Relaxed crystal structures

La2Sn5 (Cmmm), relaxed in PBE:
{"group": "Cmmm", "cell": {"a": 4.693, "b": 35.858, "c": 4.754}, "sites": [["La", "4i", 0, 0.2971, 0], ["La", "4i", 0, 0.4314, 0], ["Sn", "2a", 0, 0, 0], ["Sn", "2c", 0.5, 0, 0.5], ["Sn", "4i", 0, 0.1372, 0], ["Sn", "4j", 0, 0.0717, 0.5], ["Sn", "4j", 0, 0.2213, 0.5], ["Sn", "4j", 0, 0.3624, 0.5]]}

LaSn (I41/amd), relaxed in PBE:
{"group": "I4_1/amd", "origin": 2, "cell": {"a": 4.639, "c": 24.093}, "sites": [["La", "8e", 0, 0.25, 0.1818], ["Sn", "8e", 0, 0.25, 0.0434]]}
